Relaxed structures: Fm-3m LiCl(100) on R-3m LiCoO2(10-14)

5 cells of LiCl(100) on 4 of LiCoO2(10-14), with [031] along [4-40-1]; the film is strained by −0.7% and −1.3% in the plane and +0.9% along its normal. The learned potential PET-MAD placed the film on the substrate, for up to three pairs of terminations. DFT then relaxed up to 6 Å on each side of the interface, with the rest of the substrate held and the rest of the film rigid, and the same atoms of each slab alone.

The interface (40 Cl, 36 Co, 76 Li and 72 O atoms), relaxed in r2SCAN+rVV10:
224
Lattice="5.6061 5.641 0 -5.6061 5.641 0 0 0 50.4" pbc="T T F"
Li 0.001 0.209 6.809
O -1.399 1.705 6.81
O 1.403 1.705 6.81
Li 0.001 5.85 6.809
Li 2.804 5.85 6.809
Li -2.802 5.85 6.809
O -1.399 7.346 6.81
O 1.403 7.346 6.81
Co -2.802 2.945 6.914
Co 0.001 2.945 6.914
Co 2.804 2.945 6.914
O -4.203 4.269 6.928
O -1.4 4.269 6.928
O 1.403 4.269 6.928
O 4.206 4.269 6.928
Co 0.001 8.586 6.914
O -2.803 3.083 8.74
O 0 3.083 8.74
O 2.803 3.083 8.74
O 0 8.724 8.74
Li -1.404 1.497 8.817
Li 1.399 1.497 8.817
Co -4.205 4.366 8.847
Co -1.401 4.366 8.847
Co 1.402 4.366 8.847
Co 4.205 4.366 8.847
Li -1.404 7.138 8.817
Li 1.399 7.138 8.817
O 0.001 0.011 8.942
O -2.802 5.653 8.942
O 0.001 5.652 8.942
O 2.804 5.652 8.942
O -4.205 4.445 10.774
O -1.401 4.445 10.774
O 1.401 4.445 10.774
O 4.205 4.445 10.774
Co 0 0.104 10.851
Li -2.803 2.925 10.851
Li 0 2.925 10.851
Li 2.803 2.925 10.851
Co -2.803 5.745 10.851
Co 0 5.745 10.851
Co 2.803 5.745 10.851
O -4.205 7.046 10.927
O -1.401 7.046 10.927
O 1.402 7.046 10.927
O 4.205 7.046 10.927
Li 0 8.566 10.851
O 0 0.197 12.762
Co -1.401 1.497 12.839
Co 1.401 1.497 12.839
Li -4.205 4.318 12.839
Li -1.401 4.318 12.839
Li 1.401 4.318 12.839
Li 4.205 4.318 12.839
O -2.803 5.838 12.762
O 0 5.838 12.762
O 2.803 5.838 12.762
Co -1.401 7.138 12.839
Co 1.401 7.138 12.839
O 0 2.798 12.916
O -2.803 8.439 12.916
O 0 8.439 12.916
O 2.803 8.439 12.916
O -1.401 1.59 14.75
O 1.401 1.59 14.75
O -1.401 7.231 14.75
O 1.402 7.231 14.75
Li 0 0.07 14.827
Co -2.803 2.89 14.827
Co 0 2.89 14.827
Co 2.803 2.89 14.827
Li -2.803 5.711 14.827
Li 0 5.711 14.827
Li 2.803 5.711 14.827
Co 0 8.531 14.827
O -1.401 4.191 14.904
O 1.401 4.191 14.904
O -1.401 9.832 14.904
O 1.401 9.832 14.904
O -2.803 2.983 16.738
O 0 2.983 16.738
O 2.803 2.983 16.738
O 0 8.623 16.738
Li -1.401 1.463 16.815
Li 1.401 1.462 16.815
Co -4.205 4.283 16.815
Co -1.401 4.283 16.815
Co 1.402 4.283 16.815
Co 4.205 4.283 16.815
Li -1.401 7.104 16.815
Li 1.401 7.104 16.815
O -2.803 5.583 16.892
O 0 5.584 16.892
O 2.803 5.583 16.892
O 0 11.225 16.892
O -4.202 4.375 18.727
O -1.405 4.377 18.725
O 1.4 4.376 18.726
O 4.209 4.373 18.726
Co 0.005 0.031 18.803
Li -2.808 2.845 18.761
Li 0.013 2.852 18.773
Li 2.808 2.853 18.801
Co -2.805 5.681 18.81
Co -0.004 5.677 18.802
Co 2.806 5.669 18.797
Li -0.012 8.486 18.792
O -4.2 6.981 18.894
O -1.406 6.985 18.901
O 1.397 6.971 18.864
O 4.21 6.967 18.861
O 0.008 0.127 20.709
O -2.816 5.775 20.715
O -0.005 5.768 20.702
O 2.816 5.762 20.698
Co -1.388 1.418 20.771
Co 1.402 1.431 20.825
Li -1.413 4.268 20.761
Co 1.403 7.05 20.781
Co -1.415 7.061 20.837
O 2.805 8.321 20.845
Li 1.377 9.877 20.81
O 0.015 2.71 20.897
Li 1.432 4.262 20.873
Li -1.39 9.862 20.906
O -0.013 8.346 20.957
O -2.801 8.371 20.997
O -1.376 1.522 22.658
O 1.368 1.516 22.728
Co -2.795 2.817 22.67
Co -0.029 2.858 22.736
O -1.433 4.082 22.708
Li -0.072 5.56 22.681
O -1.435 7.093 22.741
O 1.442 7.094 22.655
Li -2.838 5.511 22.762
Li 2.881 5.617 22.776
Co 0.031 8.357 22.843
O 1.413 9.647 22.805
Li 0.066 11.178 22.765
Co -2.821 8.428 22.9
O 1.377 4.129 22.951
O -1.354 9.682 23.022
Li 1.368 4.687 24.86
Li -1.048 9.757 24.97
Cl 2.549 2.691 25.319
Cl 0.198 7.638 25.25
Cl 3.463 6.222 25.567
Cl -0.811 3.905 25.672
Cl -4.208 5.185 25.675
Li -1.893 6.211 25.731
Li 0.162 1.597 25.816
Li 2.385 8.55 25.821
Li -4.285 5.096 28.14
Li 3.557 6.148 28.106
Cl 0.259 1.722 28.215
Li -0.818 3.989 28.176
Cl 1.355 5.111 28.213
Cl -1.965 6.268 28.165
Cl 2.478 8.486 28.207
Cl -0.89 9.604 28.204
Li 2.51 2.912 28.274
Li 0.245 7.384 28.268
Li 0.245 1.724 30.758
Cl 2.487 2.852 30.758
Cl -0.876 3.98 30.758
Cl -4.24 5.108 30.758
Li 1.366 5.108 30.758
Li -1.998 6.237 30.758
Cl 3.608 6.237 30.758
Cl 0.245 7.365 30.758
Li 2.487 8.493 30.758
Li -0.876 9.621 30.758
Cl 0.245 1.724 33.323
Li 2.487 2.852 33.323
Li -0.876 3.98 33.323
Li -4.24 5.108 33.323
Cl 1.366 5.108 33.323
Cl -1.998 6.237 33.323
Li 3.608 6.237 33.323
Li 0.245 7.365 33.323
Cl 2.487 8.493 33.323
Cl -0.876 9.621 33.323
Li 0.245 1.724 35.887
Cl 2.487 2.852 35.887
Cl -0.876 3.98 35.887
Cl -4.24 5.108 35.887
Li 1.366 5.108 35.887
Li -1.998 6.237 35.887
Cl 3.608 6.237 35.887
Cl 0.245 7.365 35.887
Li 2.487 8.493 35.887
Li -0.876 9.621 35.887
Cl 0.245 1.724 38.452
Li 2.487 2.852 38.452
Li -0.876 3.98 38.452
Li -4.24 5.108 38.452
Cl 1.366 5.108 38.452
Cl -1.998 6.237 38.452
Li 3.608 6.237 38.452
Li 0.245 7.365 38.452
Cl 2.487 8.493 38.452
Cl -0.876 9.621 38.452
Cl 2.487 2.851 40.989
Cl -0.877 3.979 40.989
Cl -4.24 5.107 40.989
Cl 3.608 6.236 40.989
Cl 0.245 7.364 40.989
Li 0.252 1.73 41.056
Li 1.374 5.115 41.056
Li -1.99 6.243 41.056
Li 2.495 8.499 41.056
Li -0.869 9.628 41.056
Li 2.49 2.857 43.43
Li -0.874 3.985 43.43
Li -4.237 5.113 43.43
Li 3.611 6.241 43.43
Li 0.247 7.37 43.43
Cl 0.247 1.724 43.609
Cl 1.368 5.108 43.609
Cl -1.995 6.236 43.609
Cl 2.49 8.493 43.609
Cl -0.874 9.621 43.609

The strained slab of Fm-3m LiCl(100) alone (40 Cl and 40 Li atoms), relaxed in r2SCAN+rVV10:
80
Lattice="5.6061 5.641 0 -5.6061 5.641 0 0 0 32" pbc="T T F"
Cl 2.497 2.826 6.995
Cl -0.864 3.958 6.993
Cl -4.23 5.088 6.992
Cl 3.616 6.214 6.996
Cl 0.25 7.343 6.992
Li 0.254 1.711 7.176
Li 1.37 5.094 7.186
Li -1.992 6.225 7.178
Li 2.497 8.477 7.192
Li -0.866 9.607 7.186
Li 2.494 2.837 9.533
Li -0.868 3.964 9.531
Li -4.23 5.1 9.532
Li 3.618 6.222 9.537
Li 0.244 7.354 9.535
Cl 0.254 1.703 9.614
Cl 1.374 5.09 9.616
Cl -1.99 6.22 9.612
Cl 2.496 8.475 9.614
Cl -0.87 9.603 9.614
Li 0.252 1.704 12.156
Cl 2.495 2.833 12.156
Cl -0.869 3.961 12.156
Cl -4.233 5.089 12.156
Li 1.373 5.089 12.156
Li -1.99 6.217 12.156
Cl 3.616 6.217 12.156
Cl 0.252 7.346 12.156
Li 2.495 8.474 12.156
Li -0.869 9.602 12.156
Cl 0.252 1.704 14.721
Li 2.495 2.833 14.721
Li -0.869 3.961 14.721
Li -4.233 5.089 14.721
Cl 1.373 5.089 14.721
Cl -1.99 6.217 14.721
Li 3.616 6.217 14.721
Li 0.252 7.346 14.721
Cl 2.495 8.474 14.721
Cl -0.869 9.602 14.721
Li 0.252 1.704 17.286
Cl 2.495 2.833 17.286
Cl -0.869 3.961 17.286
Cl -4.233 5.089 17.286
Li 1.373 5.089 17.286
Li -1.99 6.217 17.286
Cl 3.616 6.217 17.286
Cl 0.252 7.346 17.286
Li 2.495 8.474 17.286
Li -0.869 9.602 17.286
Cl 0.252 1.704 19.851
Li 2.495 2.833 19.851
Li -0.869 3.961 19.851
Li -4.233 5.089 19.851
Cl 1.373 5.089 19.851
Cl -1.99 6.217 19.851
Li 3.616 6.217 19.851
Li 0.252 7.346 19.851
Cl 2.495 8.474 19.851
Cl -0.869 9.602 19.851
Cl 2.494 2.832 22.387
Cl -0.869 3.96 22.387
Cl -4.233 5.088 22.387
Cl 3.615 6.216 22.387
Cl 0.252 7.345 22.387
Li 0.26 1.711 22.454
Li 1.381 5.096 22.454
Li -1.983 6.224 22.454
Li 2.502 8.48 22.454
Li -0.861 9.609 22.454
Li 2.497 2.838 24.829
Li -0.867 3.966 24.829
Li -4.23 5.094 24.829
Li 3.618 6.222 24.829
Li 0.255 7.35 24.829
Cl 0.254 1.704 25.008
Cl 1.376 5.089 25.008
Cl -1.988 6.217 25.008
Cl 2.497 8.474 25.008
Cl -0.867 9.602 25.008
